Relaxed crystal structures

Sr3Hf2O7 (Ccce), relaxed in PBE0:
{"group": "Ccce", "origin": 2, "cell": {"a": 5.733, "b": 21.245, "c": 5.733}, "sites": [["Sr", "4a", 0, 0.25, 0.25], ["Sr", "8f", 0, 0.0614, 0.25], ["Hf", "8f", 0, 0.6515, 0.25], ["O", "4b", 0, 0.25, 0.75], ["O", "8f", 0, 0.5536, 0.25], ["O", "16i", 0.1988, 0.153, 0.0511]]}

Sr3CaHf4O12 (Pm), relaxed in PBE0:
{"group": "Pm", "cell": {"a": 5.715, "b": 8.122, "c": 5.786, "beta": 90.12}, "sites": [["Sr", "1a", 0, 0, 0], ["Sr", "1a", 0.4839, 0, 0.5067], ["Sr", "1b", 0.498, 0.5, 0.4426], ["Ca", "1b", 0.9855, 0.5, 0.9305], ["Hf", "2c", 0.4926, 0.2524, 0.9731], ["Hf", "2c", 0.9934, 0.2518, 0.4708], ["O", "1a", 0.5642, 0, 0.9631], ["O", "1a", 0.9189, 0, 0.4477], ["O", "1b", 0.066, 0.5, 0.5119], ["O", "1b", 0.399, 0.5, 0.9866], ["O", "2c", 0.2084, 0.209, 0.7569], ["O", "2c", 0.2843, 0.2151, 0.2627], ["O", "2c", 0.7076, 0.2879, 0.6873], ["O", "2c", 0.7874, 0.3006, 0.1789]]}

SrHf(BO3)2 (R-3), relaxed in PBE0:
{"group": "R-3", "cell": {"a": 5.024, "c": 16.738}, "sites": [["Sr", "3a", 0, 0, 0], ["Hf", "3b", 0, 0, 0.5], ["B", "6c", 0, 0, 0.239], ["O", "18f", 0.0366, 0.4264, 0.9071]]}

Sr2Hf3O8 (C2/m), relaxed in PBE0:
{"group": "C2/m", "cell": {"a": 11.863, "b": 6.519, "c": 5.457, "beta": 110.66}, "sites": [["Sr", "4i", 0.2801, 0, 0.8416], ["Hf", "2a", 0, 0, 0], ["Hf", "4h", 0, 0.2628, 0.5], ["O", "4i", 0.0957, 0, 0.4066], ["O", "4i", 0.3977, 0, 0.5466], ["O", "8j", 0.1026, 0.2167, 0.8907]]}

Sr4Hf3TiO12 (P-1), relaxed in PBE0:
{"group": "P-1", "cell": {"a": 5.712, "b": 5.708, "c": 8.095, "alpha": 90.02, "beta": 90.02, "gamma": 89.95}, "sites": [["Sr", "2i", 0.0194, 0.5019, 0.7425], ["Sr", "2i", 0.4831, 1.0018, 0.2579], ["Hf", "1a", 0, 0, 0], ["Hf", "1b", 0, 0, 0.5], ["Hf", "1e", 0.5, 0.5, 0], ["Ti", "1h", 0.5, 0.5, 0.5], ["O", "2i", 0.0126, 0.9407, 0.2511], ["O", "2i", 0.2044, 0.2962, 0.0287], ["O", "2i", 0.2434, 0.2705, 0.473], ["O", "2i", 0.2705, 0.7562, 0.5288], ["O", "2i", 0.2961, 0.7956, 0.9689], ["O", "2i", 0.5075, 0.5542, 0.2586]]}

SrHfGeO5 (C2/c), relaxed in PBE0:
{"group": "C2/c", "cell": {"a": 7.003, "b": 9.307, "c": 7.539, "beta": 113.77}, "sites": [["Sr", "4e", 0, 0.3293, 0.25], ["Hf", "4a", 0, 0, 0], ["Ge", "4e", 0, 0.6822, 0.25], ["O", "4e", 0, 0.0735, 0.25], ["O", "8f", 0.0987, 0.21, 0.6143], ["O", "8f", 0.1861, 0.4353, 0.9097]]}
